Relaxed structures from a DFT study of H2 adsorbed on Ru(0001) precovered with 1.9 dmpd per nm²

They can include metastable forms and reference structures, such as a clean host or a free molecule. Learned potentials proposed many of the starting structures, and made any amorphous part.

A slab (C21H35Ru100), relaxed in rev-vdW-DF2 with the first 50 atoms held:
156
Lattice="13.5531 0 0 -6.7765 11.7373 0 0 0 25" pbc="T T F"
Ru 0 1.565 6
Ru 2.711 1.565 6
Ru 5.421 1.565 6
Ru 8.132 1.565 6
Ru 10.842 1.565 6
Ru -1.355 3.912 6
Ru 1.355 3.912 6
Ru 4.066 3.912 6
Ru 6.777 3.912 6
Ru 9.487 3.912 6
Ru -2.711 6.26 6
Ru 0 6.26 6
Ru 2.711 6.26 6
Ru 5.421 6.26 6
Ru 8.132 6.26 6
Ru -4.066 8.607 6
Ru -1.355 8.607 6
Ru 1.355 8.607 6
Ru 4.066 8.607 6
Ru 6.776 8.607 6
Ru -5.421 10.955 6
Ru -2.711 10.955 6
Ru 0 10.955 6
Ru 2.711 10.955 6
Ru 5.421 10.955 6
Ru 1.355 0.782 8.138
Ru 4.066 0.782 8.138
Ru 6.777 0.782 8.138
Ru 9.487 0.782 8.138
Ru 12.198 0.782 8.138
Ru 0 3.13 8.138
Ru 2.711 3.13 8.138
Ru 5.421 3.13 8.138
Ru 8.132 3.13 8.138
Ru 10.843 3.13 8.138
Ru -1.355 5.477 8.138
Ru 1.355 5.477 8.138
Ru 4.066 5.477 8.138
Ru 6.777 5.477 8.138
Ru 9.487 5.477 8.138
Ru -2.711 7.825 8.138
Ru 0 7.825 8.138
Ru 2.711 7.825 8.138
Ru 5.421 7.825 8.138
Ru 8.132 7.825 8.138
Ru -4.066 10.172 8.138
Ru -1.355 10.172 8.138
Ru 1.355 10.172 8.138
Ru 4.066 10.172 8.138
Ru 6.777 10.172 8.138
Ru 9.48 3.911 10.235
Ru 4.066 8.623 10.247
Ru 0.001 10.954 10.24
Ru 5.424 10.955 10.242
Ru -0.007 1.565 10.274
Ru 2.714 1.565 10.272
Ru 5.439 1.551 10.253
Ru 8.129 1.567 10.269
Ru 10.843 1.565 10.268
Ru -1.373 3.914 10.268
Ru 1.355 3.914 10.276
Ru 4.064 3.907 10.264
Ru 6.785 3.908 10.277
Ru -2.705 6.254 10.289
Ru -0.004 6.269 10.251
Ru 2.714 6.261 10.27
Ru 5.417 6.26 10.272
Ru 8.126 6.265 10.279
Ru -4.067 8.605 10.279
Ru -1.352 8.596 10.285
Ru 1.35 8.616 10.279
Ru 6.774 8.607 10.285
Ru -5.416 10.957 10.28
Ru -2.712 10.955 10.284
Ru 2.708 10.951 10.268
Ru 1.336 0.786 12.319
Ru 9.489 0.774 12.31
Ru 12.199 0.78 12.322
Ru -0.014 3.099 12.323
Ru 5.438 3.113 12.325
Ru 8.138 3.123 12.335
Ru 1.39 5.479 12.341
Ru 6.786 5.466 12.315
Ru 2.729 7.838 12.329
Ru 8.166 7.819 12.33
Ru -2.749 7.858 12.333
Ru -4.082 10.143 12.329
Ru 1.353 10.171 12.32
Ru 4.006 0.796 12.406
Ru 2.67 3.107 12.37
Ru 10.832 3.097 12.44
Ru 4.095 5.447 12.363
Ru 9.468 5.485 12.356
Ru 5.44 7.756 12.41
Ru 0.027 7.854 12.358
Ru -1.364 10.16 12.355
Ru 6.792 10.175 12.361
Ru 6.827 0.76 12.467
Ru -1.328 5.517 12.473
Ru 4.054 10.219 12.46
C 0.082 6.286 14.08
C 4.973 1.623 14.223
C 9.771 4.002 14.168
C 4.215 8.179 14.206
C 5.359 10.46 14.233
C -0.402 11.227 14.225
H 5.154 2.751 14.281
H 9.644 5.133 14.286
H 1.033 5.683 14.312
H 3.137 7.767 14.255
H 6.387 9.965 14.29
H -1.345 10.582 14.282
C 2.649 2.459 14.441
C -1.276 4.263 14.363
C 4.64 5.746 14.439
H 0.248 7.341 14.44
C 6.22 0.898 14.537
C 3.596 1.308 14.534
C 11.068 3.453 14.549
H -0.329 3.679 14.492
C 5.165 7.141 14.538
C 4.212 9.62 14.524
H 8.899 3.508 14.629
C -1.158 5.689 14.586
H 0.418 10.717 14.748
H 1.651 2.19 14.825
H 5.367 5.016 14.83
H 5.386 11.422 14.759
H 3 3.368 14.964
H 3.674 5.599 14.959
H -2.167 7.51 15.177
H 10.343 1.576 15.336
H 7.116 6.66 15.33
H -4.577 11.582 15.294
H 12.111 1.793 15.443
H 2.234 9.578 15.391
H -2.886 11.064 15.439
C 3.225 0.197 15.492
H 8.131 1.115 15.539
C 11.14 2.308 15.525
H 7.153 2.609 15.474
C 6.298 7.375 15.513
H 6.723 8.386 15.461
C 3.203 10.079 15.549
H 3.042 11.164 15.498
C 7.109 1.515 15.59
C -1.995 6.486 15.552
H -2.97 6.029 15.756
H 3.251 0.589 16.527
H -1.457 6.563 16.515
H 5.93 7.208 16.544
H 6.703 1.304 16.598
H 11.041 2.676 16.564
H 3.55 9.825 16.569
H -4.48 7.893 18.076
H -4.137 7.749 18.728
